Relaxed surfaces of GaAlW3O12 (P213)

Miller indices refer to the conventional cell with roughly a = 10.4 Å. A slab's termination, or an adsorbate's site, needn't be the most stable one. Unless it was free, the lattice is the bulk crystal's, which may come from another functional.

A (111) slab (8 Al, 8 Ga, 96 O and 24 W atoms), relaxed in r2SCAN with the first 59 atoms held:
136
Lattice="14.774 0 0 7.387 12.7946 0 0 0 28.3449" pbc="T T F"
O 15.299 5.192 11.621
O 11.621 9.744 11.621
O 17.402 10.654 11.621
W 8.674 1.985 11.915
W 4.769 4.29 11.915
W 8.718 6.519 11.915
O 13.651 7.483 12.257
O 16.242 8.081 12.257
O 14.429 10.026 12.257
O 9.548 0.526 12.412
O 14.234 2.774 12.431
Ga 16.031 3.539 12.364
O 3.068 4.262 12.412
O 9.544 8.006 12.412
Ga 9.824 9.937 12.364
O 20.029 10.94 12.431
O 10.059 11.876 12.431
Ga 18.467 12.113 12.364
O 4.677 1.166 12.485
O 11.426 3.468 12.485
O 6.058 8.161 12.485
O 12.234 0.745 13.03
O 1.915 1.827 13.03
O 8.012 10.223 13.03
W 3.163 0.584 13.222
W 12.687 2.447 13.222
W 6.311 9.763 13.222
O 8.453 3.077 13.288
O 5.825 3.936 13.288
O 7.883 5.782 13.288
Al 14.774 8.53 13.401
O 15.795 4.248 14.171
O 10.555 9.786 14.171
O 17.972 11.555 14.171
Ga 7.387 4.265 14.417
O 15.044 7.018 14.466
O 13.329 9.052 14.466
O 15.948 9.52 14.466
O 3.423 0.283 14.943
O 12.817 2.823 14.943
O 5.921 9.688 14.943
W 15.304 5.495 15.324
W 11.881 9.588 15.324
W 17.137 10.506 15.324
O 7.008 2.714 15.539
O 8.919 4.712 15.539
O 6.234 5.368 15.539
O 13.79 4.994 16.118
O 18.328 9.446 16.118
O 12.204 11.15 16.118
O 16.552 5.729 16.56
O 11.459 8.39 16.56
O 16.31 11.47 16.56
O 14.913 2.65 16.682
Al 13.115 3.307 16.724
Al 20.126 9.704 16.724
O 9.612 11.349 16.682
O 19.797 11.59 16.682
Al 11.08 12.578 16.724
O 10.383 1.076 8.127
O 3.127 3.265 8.127
O 8.651 8.454 8.127
Al 0 0 8.237
O 13.243 0.698 8.267
O 1.37 0.977 8.267
Ga 14.774 8.53 8.288
O 7.548 11.12 8.267
W 11.708 1.203 9.187
W 2.575 2.054 9.187
W 7.878 9.538 9.187
O 14.444 6.936 9.523
O 16.319 9.041 9.523
O 13.559 9.612 9.523
O 3.95 1.014 9.72
O 11.92 2.914 9.72
O 6.29 8.866 9.72
O 11.491 0.076 10.534
O 1.707 2.806 10.534
O 8.963 9.913 10.534
O 9.613 2.858 10.677
O 5.055 3.04 10.677
O 7.492 6.897 10.677
O 12.474 5.257 10.757
O 18.758 8.174 10.757
O 13.09 12.158 10.757
Al 5.384 1.165 10.858
Al 11.074 4.08 10.858
Al 5.704 7.55 10.858
O 7.131 1.53 11.129
O 9.883 5.411 11.129
O 5.147 5.854 11.129
W 13.963 6.208 11.053
W 17.19 8.988 11.053
W 13.169 10.393 11.053
O 5.177 0.897 16.735
O 11.409 4.035 16.735
O 5.575 7.863 16.735
W 6.566 1.951 17.112
W 9.802 4.711 17.112
W 5.794 6.133 17.112
O 2.571 1.149 17.256
O 12.494 1.652 17.256
O 7.096 9.994 17.256
W 12.069 0.053 17.946
O 7.82 0.899 17.888
W 1.399 2.316 17.946
O 4.255 5.573 17.888
O 10.086 6.323 17.888
W 8.693 10.425 17.946
O 6 3.19 18.159
O 9.012 3.601 18.159
O 7.15 6.004 18.159
Ga 17.19 5.706 18.358
Ga 11.121 7.849 18.358
Ga 16.011 12.034 18.358
O 10.345 0.026 18.492
O 2.237 3.823 18.492
O 13.396 3.906 18.485
O 9.579 8.946 18.492
O 19.468 9.648 18.485
O 11.458 12.036 18.485
O 12.558 6.713 18.81
O 17.455 7.519 18.81
O 14.309 11.358 18.81
O 15.433 5.881 19.131
O 12.15 9.283 19.131
O 16.738 10.425 19.131
O 15.409 1.613 19.303
O 8.466 11.438 19.303
O 20.447 12.539 19.303
W 13.702 5.431 19.385
W 17.993 9.15 19.385
W 12.627 11.007 19.385
O 13.438 5.131 21.042
O 18.385 9.072 21.042
O 12.499 11.386 21.042
